Relaxed surfaces of Sc5ZrN6 (C2/m)

Miller indices refer to the conventional cell with roughly a = 5.6 Å, b = 9.6 Å, c = 5.6 Å, beta = 109.5°. A slab's termination, or an adsorbate's site, needn't be the most stable one. Unless it was free, the lattice is the bulk crystal's, which may come from another functional.

A (10-1) slab (24 N, 20 Sc and 4 Zr atoms), relaxed in RPBE:
48
Lattice="6.4404 0 0 0 9.6607 0 0 0 21.8644" pbc="T T F"
N 3.216 0 7.538
N 3.235 3.236 7.532
N 6.424 3.239 7.53
N 3.235 6.425 7.532
N 6.424 6.421 7.53
N 0.004 0 7.562
Sc 1.621 1.608 7.583
Sc 4.819 1.602 7.588
Sc 1.61 4.83 7.603
Zr 4.832 4.83 7.614
Sc 1.621 8.052 7.583
Sc 4.819 8.058 7.588
N 4.831 4.83 9.739
Sc 3.221 0 9.791
Zr 6.439 0 9.794
N 1.606 1.604 9.774
N 4.835 1.6 9.78
Sc 0.007 3.214 9.795
Sc 3.214 3.201 9.801
N 1.61 4.83 9.788
Sc 0.007 6.447 9.795
Sc 3.214 6.459 9.801
N 1.606 8.057 9.774
N 4.835 8.061 9.78
N 0.001 0 12.076
N 3.22 0 12.126
Sc 1.604 1.616 12.069
Sc 4.837 1.629 12.064
N 0.005 3.227 12.09
N 3.216 3.231 12.085
Zr 1.612 4.83 12.07
Sc 4.83 4.83 12.074
N 0.005 6.434 12.09
N 3.216 6.43 12.085
Sc 1.604 8.045 12.069
Sc 4.837 8.032 12.064
Sc 0.001 0 14.261
Zr 3.219 0 14.25
N 1.627 1.591 14.334
N 4.817 1.595 14.332
Sc 3.232 3.228 14.277
Sc 6.43 3.222 14.281
N 1.607 4.83 14.302
N 4.835 4.83 14.326
Sc 3.232 6.433 14.277
Sc 6.43 6.439 14.281
N 1.627 8.07 14.334
N 4.817 8.066 14.332

A (10-1) slab with N added as an adsorbate (25 N, 20 Sc and 4 Zr atoms), relaxed in RPBE with the first 24 atoms held:
49
Lattice="6.4404 0 0 0 9.6607 0 0 0 21.8644" pbc="T T F"
N 0.004 0 6.312
N 3.216 0 6.288
Sc 1.621 1.608 6.333
Sc 4.819 1.602 6.338
N 3.235 3.236 6.282
N 6.424 3.239 6.28
N 3.235 6.425 6.282
N 6.424 6.421 6.28
Sc 1.621 8.052 6.333
Sc 4.819 8.058 6.338
Sc 1.61 4.83 6.353
Zr 4.832 4.83 6.364
Sc 3.221 0 8.541
Zr 6.439 0 8.544
N 1.606 1.604 8.524
N 4.835 1.6 8.53
Sc 0.007 3.214 8.545
N 1.61 4.83 8.538
N 4.831 4.83 8.489
Sc 0.007 6.447 8.545
N 1.606 8.057 8.524
N 4.835 8.061 8.53
Sc 3.214 3.201 8.551
Sc 3.214 6.459 8.551
N 0.008 0.013 10.808
Sc 1.608 1.595 10.837
Sc 4.828 1.613 10.824
N 0.008 3.227 10.844
N 3.217 3.231 10.841
Zr 1.622 4.842 10.827
Sc 4.833 4.835 10.828
N 0.023 6.414 10.828
N 3.204 6.421 10.817
Sc 4.822 8.046 10.815
Sc 1.613 8.053 10.841
N 3.206 0.008 10.855
N 4.846 8.031 12.833
Sc 3.238 3.228 13.031
Sc 6.426 3.211 13.028
N 1.626 1.578 13.102
N 4.813 1.615 13.055
N 1.611 4.84 13.054
N 4.84 4.829 13.071
Sc 0.016 6.411 13.06
Sc 3.246 6.451 13.108
N 1.603 8.071 13.057
Zr 3.22 9.649 13.099
Sc 6.425 9.655 13.087
N 4.637 8.222 14.197

A (10-1) slab with N added as an adsorbate (25 N, 20 Sc and 4 Zr atoms), relaxed in RPBE with the first 24 atoms held:
49
Lattice="6.4404 0 0 0 9.6607 0 0 0 21.8644" pbc="T T F"
N 0.004 0 6.312
N 3.216 0 6.288
Sc 1.621 1.608 6.333
Sc 4.819 1.602 6.338
N 3.235 3.236 6.282
N 6.424 3.239 6.28
N 3.235 6.425 6.282
N 6.424 6.421 6.28
Sc 1.621 8.052 6.333
Sc 4.819 8.058 6.338
Sc 1.61 4.83 6.353
Zr 4.832 4.83 6.364
Sc 3.221 0 8.541
Zr 6.439 0 8.544
N 1.606 1.604 8.524
N 4.835 1.6 8.53
Sc 0.007 3.214 8.545
N 1.61 4.83 8.538
N 4.831 4.83 8.489
Sc 0.007 6.447 8.545
N 1.606 8.057 8.524
N 4.835 8.061 8.53
Sc 3.214 3.201 8.551
Sc 3.214 6.459 8.551
N 6.44 0 10.83
Sc 1.603 1.634 10.835
Sc 4.838 1.64 10.824
N 0.023 3.216 10.82
N 3.199 3.222 10.816
Zr 1.612 4.83 10.845
Sc 4.831 4.83 10.805
N 0.023 6.445 10.821
N 3.199 6.439 10.816
Sc 1.604 8.027 10.835
Sc 4.838 8.021 10.824
N 3.22 0 10.888
N 4.838 4.831 12.802
Sc 0.001 0 13.012
Zr 3.218 0 13.004
N 1.609 4.83 13.04
N 1.628 1.599 13.099
N 4.816 1.592 13.071
Sc 3.241 3.235 13.108
Sc 6.422 3.231 13.114
Sc 3.24 6.426 13.107
Sc 6.423 6.431 13.113
N 1.628 8.061 13.098
N 4.816 8.068 13.072
N 4.836 4.825 14.178

A (131) slab with N added as an adsorbate (25 N, 20 Sc and 4 Zr atoms), relaxed in RPBE with the first 24 atoms held:
49
Lattice="7.2006 0 0 2.8802 8.6415 0 0 0 21.8584" pbc="T T F"
Sc 0.012 0.011 6.334
N 5.039 0.719 6.31
Sc 2.864 1.447 6.33
N 0.725 2.161 6.283
Sc 5.773 2.88 6.333
N 3.605 3.624 6.276
Sc 8.633 4.309 6.343
N 6.46 5.05 6.279
N 2.182 6.472 6.275
Sc 7.205 7.196 6.336
N 5.033 7.901 6.278
Zr 4.314 5.761 6.363
N 7.193 0.004 8.528
Zr 5.04 0.723 8.537
N 2.889 1.435 8.521
Sc 0.727 2.158 8.536
N 5.757 2.869 8.522
Sc 3.598 3.591 8.543
N 8.637 4.32 8.533
Sc 6.488 5.036 8.548
N 4.32 5.763 8.492
Sc 9.352 6.484 8.547
N 7.203 7.211 8.523
Sc 5.036 7.933 8.553
Sc 7.192 0.008 10.815
N 5.042 0.721 10.821
Sc 2.878 1.459 10.816
N 7.914 2.154 10.813
Sc 5.755 2.891 10.833
N 3.609 3.601 10.819
Zr 1.439 4.319 10.829
N 6.47 5.043 10.807
Sc 4.327 5.741 10.822
N 2.167 6.489 10.816
Sc 7.212 7.188 10.813
N 5.041 7.918 10.87
N 8.637 4.317 12.856
Sc 5.04 0.728 13.005
Zr 5.054 7.924 12.992
N 2.872 1.409 13.062
Sc 7.898 2.157 13.09
N 5.733 2.876 13.06
Sc 3.626 3.583 13.082
Sc 6.47 5.029 13.093
N 4.335 5.782 13.072
Sc 9.361 6.504 13.08
N 7.178 7.217 13.063
N 2.896 8.63 13.085
N 8.584 4.305 14.201

A (131) slab with N added as an adsorbate (25 N, 20 Sc and 4 Zr atoms), relaxed in RPBE with the first 24 atoms held:
49
Lattice="7.2006 0 0 2.8802 8.6415 0 0 0 21.8584" pbc="T T F"
Sc 0.012 0.011 6.334
N 5.039 0.719 6.31
Sc 2.864 1.447 6.33
N 0.725 2.161 6.283
Sc 5.773 2.88 6.333
N 3.605 3.624 6.276
Sc 8.633 4.309 6.343
N 6.46 5.05 6.279
N 2.182 6.472 6.275
Sc 7.205 7.196 6.336
N 5.033 7.901 6.278
Zr 4.314 5.761 6.363
N 7.193 0.004 8.528
Zr 5.04 0.723 8.537
N 2.889 1.435 8.521
Sc 0.727 2.158 8.536
N 5.757 2.869 8.522
Sc 3.598 3.591 8.543
N 8.637 4.32 8.533
Sc 6.488 5.036 8.548
N 4.32 5.763 8.492
Sc 9.352 6.484 8.547
N 7.203 7.211 8.523
Sc 5.036 7.933 8.553
N 5.023 0.728 10.803
Sc 2.87 1.439 10.824
N 0.732 2.188 10.811
Sc 5.761 2.878 10.819
N 3.594 3.609 10.834
Zr 1.44 4.318 10.834
N 6.488 5.038 10.837
Sc 4.327 5.763 10.811
N 9.35 6.454 10.816
Sc 7.201 7.205 10.826
N 5.052 7.912 10.837
Sc 2.886 8.639 10.808
N 7.187 0.002 12.821
Sc 5.015 0.751 13.041
N 2.906 1.422 13.048
Sc 3.627 3.6 13.015
Sc 6.467 5.026 13.024
Sc 7.912 2.146 13.1
N 5.757 2.879 13.064
N 1.444 4.326 13.057
N 4.333 5.771 13.055
Sc 2.161 6.483 13.09
N 7.167 7.216 13.088
Zr 5.037 7.917 13.082
N 3.127 8.608 14.182

A (131) slab (30 N, 25 Sc and 5 Zr atoms), relaxed in r2SCAN:
60
Lattice="7.131 0 0 2.8519 8.5577 0 0 0 24.0428" pbc="T T F"
N 0.716 2.141 7.547
N 3.569 3.586 7.537
N 6.399 4.999 7.54
N 2.158 6.41 7.536
N 4.985 7.826 7.534
Sc 0.01 0.014 7.58
N 4.992 0.713 7.565
Sc 2.838 1.434 7.576
Sc 5.718 2.85 7.584
Sc 8.545 4.266 7.595
Zr 4.273 5.705 7.602
Sc 7.138 7.128 7.582
N 7.124 0.004 9.748
N 2.86 1.424 9.743
N 4.278 5.705 9.709
N 7.134 7.139 9.744
Zr 4.992 0.715 9.778
Sc 0.72 2.136 9.773
N 5.702 2.844 9.751
Sc 3.564 3.556 9.78
N 8.553 4.278 9.759
Sc 6.424 4.987 9.783
Sc 9.261 6.422 9.781
Sc 4.986 7.857 9.788
Sc 0 0 12.021
N 4.993 0.716 12.02
Sc 2.852 1.426 12.025
N 7.846 2.15 12.026
Sc 5.696 2.855 12.027
N 3.56 3.57 12.022
Zr 1.426 4.279 12.021
N 6.423 4.987 12.021
Sc 4.287 5.703 12.016
N 2.137 6.408 12.017
Sc 7.131 7.131 12.017
N 4.99 7.842 12.023
Sc 4.997 0.701 14.254
N 2.849 1.418 14.299
Sc 0.722 2.135 14.262
N 5.705 2.852 14.334
Sc 3.558 3.57 14.26
N 1.429 4.279 14.284
Sc 6.419 5.002 14.262
N 4.281 5.714 14.292
Sc 9.263 6.421 14.27
N 7.123 7.134 14.3
Zr 4.991 7.842 14.265
N 2.859 8.553 14.294
Zr 5.71 2.853 16.441
Sc 1.437 4.292 16.448
N 4.998 0.732 16.509
Sc 2.845 1.43 16.461
N 7.825 2.148 16.506
N 3.584 3.559 16.503
N 6.414 4.972 16.506
Sc 4.265 5.708 16.459
N 9.266 6.417 16.496
Sc 7.145 7.124 16.467
N 4.991 7.845 16.478
Sc 9.973 8.543 16.463

A (131) slab with N4Sc5Zr beyond the crystal's formula (28 N, 25 Sc and 5 Zr atoms), relaxed in r2SCAN:
58
Lattice="7.131 0 0 2.8519 8.5577 0 0 0 24.036" pbc="T T F"
N 4.988 0.721 7.539
N 3.568 3.575 7.514
N 6.408 4.986 7.52
N 2.15 6.414 7.534
N 4.976 7.841 7.515
Sc 2.936 1.374 7.56
Sc 5.611 2.899 7.572
Sc 8.578 4.379 7.583
Zr 4.3 5.713 7.62
Sc 7.109 7.117 7.598
Sc 9.945 8.455 7.567
N 7.124 0.006 9.728
N 2.856 1.423 9.722
N 5.704 2.842 9.73
N 8.554 4.276 9.737
N 4.28 5.705 9.713
N 7.132 7.138 9.745
Zr 5.005 0.715 9.788
Sc 0.721 2.136 9.832
Sc 3.546 3.553 9.784
Sc 6.43 4.979 9.787
Sc 9.259 6.418 9.809
Sc 4.983 7.864 9.791
Sc 0 0 12.018
N 4.993 0.715 12.017
Sc 2.862 1.425 12.022
N 7.843 2.143 12.006
Sc 5.689 2.859 12.026
N 3.561 3.57 12.017
Zr 1.426 4.279 12.018
N 6.422 4.988 12.019
Sc 4.294 5.698 12.01
N 2.14 6.414 12.03
Sc 7.121 7.133 12.014
N 4.989 7.843 12.019
Sc 5 0.694 14.245
Sc 0.724 2.139 14.227
Sc 3.553 3.579 14.249
Sc 9.262 6.422 14.204
Zr 4.978 7.843 14.248
N 2.851 1.419 14.291
N 5.703 2.852 14.323
N 1.429 4.282 14.299
Sc 6.437 5.004 14.252
N 4.279 5.715 14.306
N 7.127 7.134 14.314
N 2.859 8.551 14.308
Sc 2.874 1.44 16.438
Zr 5.683 2.845 16.416
Sc 0.038 0.103 16.469
N 5.007 0.717 16.521
N 7.833 2.144 16.502
N 3.575 3.571 16.516
Sc 1.405 4.178 16.453
N 6.415 4.982 16.522
Sc 4.372 5.659 16.464
Sc 7.047 7.184 16.476
N 4.995 7.837 16.497

A (131) slab with N2Sc5Zr beyond the crystal's formula (26 N, 25 Sc and 5 Zr atoms), relaxed in r2SCAN:
56
Lattice="7.131 0 0 2.8519 8.5577 0 0 0 24.036" pbc="T T F"
N 4.991 0.708 7.523
Sc 2.984 1.498 7.549
N 3.578 3.574 7.519
N 6.402 4.992 7.509
N 9.265 6.417 7.521
Sc 5.66 2.908 7.597
Sc 8.554 4.365 7.602
Zr 4.264 5.62 7.612
Sc 7.189 7.071 7.59
Sc 9.854 8.492 7.554
N 7.128 0.008 9.711
N 2.852 1.418 9.705
N 5.708 2.841 9.736
N 8.552 4.275 9.741
N 4.277 5.704 9.704
N 7.13 7.142 9.735
Zr 4.995 0.713 9.796
Sc 0.725 2.135 9.831
Sc 3.549 3.558 9.807
Sc 6.426 4.986 9.792
Sc 2.14 6.418 9.811
Sc 4.981 7.861 9.843
Sc 0 0 12.018
N 4.992 0.713 12.026
Sc 2.857 1.432 12.024
N 7.841 2.141 12.007
Sc 5.694 2.863 12.022
N 3.562 3.566 12.024
Zr 1.426 4.279 12.018
N 6.421 4.992 12.012
Sc 4.289 5.694 12.014
N 2.142 6.417 12.029
Sc 7.126 7.126 12.012
N 4.991 7.845 12.01
Sc 5.002 0.697 14.193
Sc 7.843 2.14 14.225
Sc 3.557 3.572 14.244
Sc 6.434 5 14.229
Sc 9.258 6.423 14.205
Zr 4.988 7.844 14.24
N 2.853 1.416 14.301
N 5.706 2.853 14.332
N 1.43 4.282 14.295
N 4.275 5.716 14.3
N 7.131 7.14 14.331
N 2.855 8.55 14.325
Sc 2.794 1.486 16.446
Zr 5.718 2.938 16.424
Sc 1.429 4.192 16.434
Sc 4.323 5.65 16.439
Sc 0.128 0.066 16.482
N 0.718 2.141 16.515
N 3.581 3.565 16.526
N 6.405 4.984 16.517
Sc 6.998 7.06 16.487
N 4.992 7.85 16.513

A (131) slab with N2Sc10Zr2 beyond the crystal's formula (50 N, 50 Sc and 10 Zr atoms), relaxed in r2SCAN:
110
Lattice="7.131 0 0 -1.4271 17.1154 0 0 0 24.036" pbc="T T F"
Sc 5.647 2.911 7.4
N 5.002 0.736 7.517
N 3.591 3.566 7.496
N 6.392 4.965 7.491
N 2.132 6.412 7.51
Sc 2.728 8.489 7.549
N 0.712 9.271 7.516
Sc 5.838 10.058 7.546
N -0.698 12.139 7.52
N 2.124 13.554 7.509
N 4.994 14.978 7.521
Sc 2.996 1.491 7.551
Sc 1.413 4.357 7.589
Zr 4.258 5.618 7.612
Sc 0.061 7.076 7.565
Sc 1.385 11.466 7.599
Sc 4.277 12.931 7.606
Zr -0.013 14.183 7.614
Sc 2.917 15.631 7.575
Sc 5.586 17.068 7.567
N 7.128 0.026 9.716
N 2.859 1.428 9.713
N 1.414 4.262 9.73
N 4.284 5.683 9.708
N -0.007 7.133 9.726
N 2.851 8.567 9.705
N 5.706 9.984 9.701
N 1.429 11.401 9.735
N 4.275 12.833 9.741
N 0 14.26 9.705
N 2.852 15.708 9.736
Zr 4.978 0.653 9.792
Sc 0.791 2.102 9.832
Sc 3.485 3.574 9.791
Sc 6.467 5.053 9.766
Sc 2.134 6.425 9.795
Sc 4.981 7.871 9.83
Zr 0.716 9.262 9.791
Sc 3.575 10.69 9.831
Sc -0.729 12.115 9.809
Sc 2.15 13.55 9.795
Sc 4.997 14.979 9.811
Sc 0.705 16.412 9.852
Sc 4.294 5.682 11.916
Sc 7.128 0.016 12.021
N 4.996 0.714 12.029
Sc 2.869 1.435 12.024
N 0.707 2.144 12.005
N 3.574 3.573 12.033
Zr 1.426 4.279 12.018
N 6.409 4.984 12.003
N 2.145 6.414 12.031
Sc -0.018 7.123 12.012
N 4.987 7.843 12.007
Sc 2.855 8.542 12.015
N 0.713 9.273 12.018
Sc 5.707 9.983 12.014
N 3.562 10.699 12.005
Sc 1.414 11.417 12.018
N -0.717 12.127 12.022
Zr 4.278 12.837 12.018
N 2.141 13.546 12.014
Sc 0.011 14.256 12.018
N 4.993 14.974 12.031
Sc 2.849 15.69 12.022
N 0.712 16.4 12.018
Sc 5.688 2.875 12.12
Sc 5.002 0.686 14.206
Sc 0.717 2.133 14.241
Sc 6.498 4.983 14.245
Sc 2.061 6.456 14.204
Zr 5.005 7.905 14.244
Sc 0.72 9.261 14.184
Sc 3.559 10.694 14.225
Sc -0.725 12.123 14.241
Sc 2.154 13.558 14.227
Sc 4.98 14.983 14.205
Zr 0.709 16.411 14.245
N 2.859 1.425 14.31
N 5.699 2.875 14.328
Sc 3.516 3.504 14.27
N 1.438 4.296 14.306
N -0.007 7.13 14.323
N 2.855 8.532 14.32
N 5.704 9.965 14.3
N 1.425 11.413 14.331
N 4.281 12.84 14.295
N -0.004 14.272 14.301
N 2.849 15.689 14.335
N -1.426 17.106 14.331
Zr 5.725 2.94 16.424
Sc 1.439 4.201 16.447
Zr 1.438 11.49 16.422
Sc 4.279 12.742 16.43
Sc 0.04 14.208 16.437
Sc 0.124 0.069 16.487
Sc 2.791 1.481 16.471
N 0.72 2.145 16.526
N 3.591 3.593 16.545
N 6.392 4.992 16.54
Sc -0.144 7.066 16.485
N 4.981 7.822 16.519
Sc 2.97 8.605 16.469
Sc 5.638 10.042 16.461
N 3.562 10.695 16.515
N -0.699 12.119 16.527
N 2.122 13.534 16.515
Sc 2.718 15.615 16.49
N 0.713 16.402 16.52
Sc 4.336 5.647 16.636

A (131) slab with N4Sc10Zr2 beyond the crystal's formula (52 N, 50 Sc and 10 Zr atoms), relaxed in r2SCAN:
112
Lattice="7.131 0 0 -1.4271 17.1154 0 0 0 24.036" pbc="T T F"
Zr 4.245 5.563 7.406
N 4.985 0.709 7.54
Sc 2.931 1.346 7.549
N 3.56 3.569 7.462
N 6.345 4.988 7.502
N 2.148 6.386 7.511
Sc 2.737 8.472 7.545
N 0.72 9.274 7.512
Sc 5.849 10.073 7.519
N -0.694 12.133 7.511
N 2.14 13.55 7.522
N 5.008 14.977 7.54
N 0.699 16.397 7.517
Sc 5.621 2.855 7.596
Sc 1.421 4.332 7.592
Sc 0.032 7.07 7.574
Sc 1.38 11.488 7.584
Sc 4.299 12.961 7.593
Zr 0.027 14.288 7.627
Sc 2.837 15.679 7.609
Sc 5.664 17.015 7.579
N 7.123 0.001 9.738
N 2.85 1.417 9.732
N 5.683 2.848 9.745
N 1.416 4.268 9.727
N -0.009 7.127 9.718
N 2.871 8.551 9.698
N 5.708 9.986 9.696
N 1.434 11.412 9.727
N 4.28 12.842 9.737
N 0.003 14.269 9.719
Zr 4.998 0.695 9.795
Sc 0.718 2.122 9.839
Sc 3.498 3.481 9.776
Sc 6.466 4.976 9.753
Sc 2.093 6.43 9.783
Sc 5.004 7.93 9.81
Zr 0.728 9.27 9.771
Sc 3.574 10.698 9.819
Sc -0.721 12.119 9.794
Sc 2.155 13.546 9.8
Sc 4.984 14.981 9.823
N 2.852 15.689 9.757
Sc 0.702 16.425 9.81
Sc 5.683 2.876 11.922
Sc 7.128 0.01 12.039
N 4.993 0.717 12.046
Sc 2.861 1.428 12.04
N 0.7 2.146 12.028
N 3.577 3.568 12.024
Zr 1.426 4.279 12.018
N 6.406 4.989 12.012
N 2.152 6.411 12.008
Sc -0.009 7.13 11.996
N 4.99 7.841 11.99
Sc 2.855 8.548 11.997
N 0.717 9.273 12.002
Sc 5.718 9.984 12.015
N 3.566 10.701 11.995
Sc 1.412 11.41 12.016
N -0.717 12.131 12.013
Zr 4.278 12.837 12.018
N 2.141 13.542 12.023
Sc 0.013 14.263 12.02
N 4.99 14.972 12.041
Sc 2.838 15.689 12.021
N 0.708 16.4 12.034
Sc 4.3 5.682 12.114
Sc 4.979 0.628 14.226
Sc 2.134 6.436 14.197
Zr 4.985 7.862 14.241
Sc 0.723 9.248 14.226
Sc 3.572 10.692 14.213
Sc -0.73 12.127 14.236
Sc 2.146 13.554 14.242
Sc 4.982 14.975 14.217
N 7.112 0.006 14.338
N 2.861 1.431 14.318
Sc 0.758 2.128 14.253
Sc 3.517 3.582 14.283
N 1.436 4.29 14.309
Sc 6.485 5.077 14.259
N 4.299 5.71 14.291
N 0.001 7.14 14.304
N 2.86 8.556 14.298
N 5.704 9.984 14.279
N 1.422 11.404 14.317
N 4.276 12.831 14.299
N -0.009 14.261 14.309
N 2.848 15.687 14.34
Zr 0.697 16.404 14.265
Sc 1.431 4.225 16.444
Sc 4.362 5.702 16.44
Sc 5.719 9.994 16.427
Zr 1.398 11.385 16.409
Sc 4.256 12.712 16.443
Sc 0.115 0.086 16.491
Sc 2.82 1.487 16.462
N 0.704 2.172 16.525
N 3.638 3.57 16.534
Sc -0.079 7.212 16.487
N 4.998 7.849 16.496
Sc 2.892 8.658 16.457
N 0.726 9.276 16.519
N 3.548 10.696 16.496
N -0.715 12.123 16.514
N 2.119 13.54 16.525
Sc 0.045 14.185 16.452
Sc 2.707 15.6 16.517
N 0.705 16.399 16.524
Zr 5.738 2.994 16.63
N 6.423 4.988 16.574

A (10-1) slab with O added as an adsorbate (24 N, 1 O, 20 Sc and 4 Zr atoms), relaxed in r2SCAN with the first 24 atoms held:
49
Lattice="6.3783 0 0 0 9.5674 0 0 0 21.7925" pbc="T T F"
N 0.003 0 6.312
N 3.186 0 6.294
Sc 1.606 1.594 6.324
Sc 4.772 1.584 6.329
N 3.202 3.202 6.286
N 6.365 3.205 6.284
Sc 1.595 4.784 6.346
N 3.202 6.365 6.286
N 6.365 6.362 6.284
Sc 1.606 7.973 6.324
Sc 4.772 7.983 6.329
Zr 4.785 4.784 6.351
Sc 3.19 0 8.519
Zr 6.378 0 8.522
N 1.592 1.589 8.501
N 4.788 1.586 8.505
Sc 0.007 3.183 8.521
Sc 3.184 3.17 8.526
N 1.595 4.784 8.511
N 4.784 4.784 8.464
Sc 0.007 6.384 8.521
Sc 3.184 6.398 8.526
N 1.592 7.978 8.501
N 4.788 7.982 8.505
N 3.189 0 10.676
N 0 0 10.777
Sc 1.63 1.555 10.825
Sc 4.75 1.567 10.815
N 0.008 3.209 10.771
N 3.184 3.195 10.783
Zr 1.588 4.784 10.797
Sc 4.788 4.784 10.801
N 0.008 6.359 10.772
N 3.184 6.372 10.783
Sc 1.63 8.012 10.825
Sc 4.75 8.001 10.815
N 1.607 4.784 12.944
Sc 6.377 0 13.012
N 1.564 1.621 12.973
N 4.809 1.627 12.964
Sc 3.205 3.19 13.005
Sc 6.366 3.16 12.986
N 4.77 4.784 12.969
Sc 3.205 6.377 13.005
Sc 6.366 6.408 12.986
N 1.564 7.947 12.974
N 4.809 7.941 12.964
Zr 3.185 0 13.471
O 3.21 0.002 15.254

A (10-1) slab with O added as an adsorbate (24 N, 1 O, 20 Sc and 4 Zr atoms), relaxed in r2SCAN with the first 24 atoms held:
49
Lattice="6.3783 0 0 0 9.5674 0 0 0 21.7925" pbc="T T F"
N 0.003 0 6.312
N 3.186 0 6.294
Sc 1.606 1.594 6.324
Sc 4.772 1.584 6.329
N 3.202 3.202 6.286
N 6.365 3.205 6.284
Sc 1.595 4.784 6.346
N 3.202 6.365 6.286
N 6.365 6.362 6.284
Sc 1.606 7.973 6.324
Sc 4.772 7.983 6.329
Zr 4.785 4.784 6.351
Sc 3.19 0 8.519
Zr 6.378 0 8.522
N 1.592 1.589 8.501
N 4.788 1.586 8.505
Sc 0.007 3.183 8.521
Sc 3.184 3.17 8.526
N 1.595 4.784 8.511
N 4.784 4.784 8.464
Sc 0.007 6.384 8.521
Sc 3.184 6.398 8.526
N 1.592 7.978 8.501
N 4.788 7.982 8.505
N 6.37 0 10.73
N 3.176 0 10.81
Sc 4.773 1.57 10.796
N 0.022 3.204 10.762
N 3.174 3.202 10.76
Zr 1.599 4.784 10.786
Sc 4.79 4.784 10.774
N 0.022 6.363 10.762
N 3.174 6.366 10.76
Sc 4.773 7.997 10.796
Sc 1.589 1.541 10.861
Sc 1.589 8.027 10.861
N 4.793 1.736 12.851
N 1.605 4.784 12.93
N 4.793 7.831 12.851
Sc 3.221 3.199 12.969
Sc 6.368 3.183 12.962
N 4.793 4.784 12.957
Sc 3.221 6.368 12.969
Sc 6.368 6.385 12.962
N 1.613 1.599 13.07
N 1.613 7.968 13.07
Zr 3.229 0 13.287
Sc 6.173 0 13.352
O 4.587 0 14.69

A (10-1) slab (24 N, 20 Sc and 4 Zr atoms), relaxed in r2SCAN with the first 24 atoms held:
48
Lattice="6.3783 0 0 0 9.5674 0 0 0 21.7925" pbc="T T F"
N 0.003 0 6.312
N 3.186 0 6.294
Sc 1.606 1.594 6.324
Sc 4.772 1.584 6.329
N 3.202 3.202 6.286
N 6.365 3.205 6.284
Sc 1.595 4.784 6.346
N 3.202 6.365 6.286
N 6.365 6.362 6.284
Sc 1.606 7.973 6.324
Sc 4.772 7.983 6.329
Zr 4.785 4.784 6.351
Sc 3.19 0 8.519
Zr 6.378 0 8.522
N 1.592 1.589 8.501
N 4.788 1.586 8.505
Sc 0.007 3.183 8.521
Sc 3.184 3.17 8.526
N 1.595 4.784 8.511
N 4.784 4.784 8.464
Sc 0.007 6.384 8.521
Sc 3.184 6.398 8.526
N 1.592 7.978 8.501
N 4.788 7.982 8.505
N 0 0 10.781
N 3.189 0 10.827
Sc 1.589 1.601 10.77
Sc 4.79 1.614 10.765
N 0.004 3.195 10.791
N 3.187 3.198 10.787
Zr 1.597 4.784 10.768
Sc 4.785 4.784 10.771
N 0.004 6.373 10.791
N 3.187 6.369 10.787
Sc 1.589 7.967 10.77
Sc 4.79 7.953 10.765
Sc 0 0 12.945
Zr 3.188 0 12.939
N 1.609 1.578 13.005
N 4.772 1.582 13.005
Sc 3.202 3.2 12.962
Sc 6.369 3.191 12.966
N 1.593 4.784 12.98
N 4.788 4.784 12.996
Sc 3.202 6.368 12.962
Sc 6.369 6.377 12.966
N 1.609 7.989 13.006
N 4.772 7.986 13.005

A (131) slab with O added as an adsorbate (24 N, 1 O, 20 Sc and 4 Zr atoms), relaxed in r2SCAN with the first 24 atoms held:
49
Lattice="7.131 0 0 2.8519 8.5577 0 0 0 21.7877" pbc="T T F"
Sc 0.012 0.013 6.327
N 4.991 0.712 6.312
Sc 2.837 1.433 6.322
N 0.716 2.14 6.291
Sc 5.718 2.851 6.326
N 3.569 3.585 6.282
Sc 8.546 4.267 6.337
N 6.4 4.999 6.285
N 2.157 6.411 6.282
Sc 7.137 7.127 6.328
N 4.985 7.828 6.285
Zr 4.272 5.706 6.35
N 7.126 0.003 8.504
Zr 4.991 0.715 8.515
N 2.859 1.422 8.498
Sc 0.721 2.136 8.512
N 5.702 2.844 8.498
Sc 3.564 3.556 8.518
N 8.554 4.278 8.508
Sc 6.424 4.988 8.523
N 4.278 5.707 8.467
Sc 9.262 6.421 8.523
N 7.132 7.139 8.5
Sc 4.986 7.856 8.53
N 4.987 7.84 10.661
N 4.984 0.714 10.762
Sc 2.832 1.377 10.829
N 0.719 2.149 10.788
Sc 5.691 2.854 10.792
N 3.552 3.574 10.769
Zr 1.437 4.281 10.795
N 6.424 4.991 10.781
Sc 4.299 5.751 10.824
N 2.144 6.404 10.782
Sc 7.085 7.149 10.82
Sc 2.896 8.538 10.813
N 8.549 4.279 12.943
N 7.091 0.018 12.962
Sc 5.01 0.718 12.989
N 2.862 1.464 12.972
Sc 7.833 2.131 12.997
N 5.708 2.853 12.962
Sc 3.584 3.556 12.987
Sc 6.399 4.987 13
N 4.28 5.665 12.968
Sc 9.253 6.438 13.004
N 7.171 7.117 12.972
Zr 4.997 7.846 13.484
O 4.971 7.839 15.267

A (131) slab with O added as an adsorbate (24 N, 1 O, 20 Sc and 4 Zr atoms), relaxed in r2SCAN with the first 24 atoms held:
49
Lattice="7.131 0 0 2.8519 8.5577 0 0 0 21.7877" pbc="T T F"
Sc 0.012 0.013 6.327
N 4.991 0.712 6.312
Sc 2.837 1.433 6.322
N 0.716 2.14 6.291
Sc 5.718 2.851 6.326
N 3.569 3.585 6.282
Sc 8.546 4.267 6.337
N 6.4 4.999 6.285
N 2.157 6.411 6.282
Sc 7.137 7.127 6.328
N 4.985 7.828 6.285
Zr 4.272 5.706 6.35
N 7.126 0.003 8.504
Zr 4.991 0.715 8.515
N 2.859 1.422 8.498
Sc 0.721 2.136 8.512
N 5.702 2.844 8.498
Sc 3.564 3.556 8.518
N 8.554 4.278 8.508
Sc 6.424 4.988 8.523
N 4.278 5.707 8.467
Sc 9.262 6.421 8.523
N 7.132 7.139 8.5
Sc 4.986 7.856 8.53
N 2.144 6.41 10.73
N 4.962 0.711 10.753
Sc 2.825 1.39 10.813
N 0.722 2.169 10.763
Sc 5.701 2.856 10.772
N 3.55 3.554 10.76
Zr 1.453 4.322 10.823
N 6.454 4.995 10.771
Sc 4.287 5.736 10.789
Sc 7.127 7.136 10.844
N 4.984 7.834 10.772
Sc 2.865 8.523 10.786
N 7.05 0.112 12.837
N 4.352 5.578 12.84
Sc 4.991 0.721 12.955
N 2.814 1.391 13.007
Sc 7.815 2.132 12.954
N 5.696 2.848 12.955
Sc 3.595 3.557 12.959
N 1.45 4.278 12.972
Sc 6.417 4.98 12.979
N 7.095 7.142 13.063
Sc 2.284 6.504 13.333
Zr 4.917 7.797 13.28
O 3.688 7.193 14.68
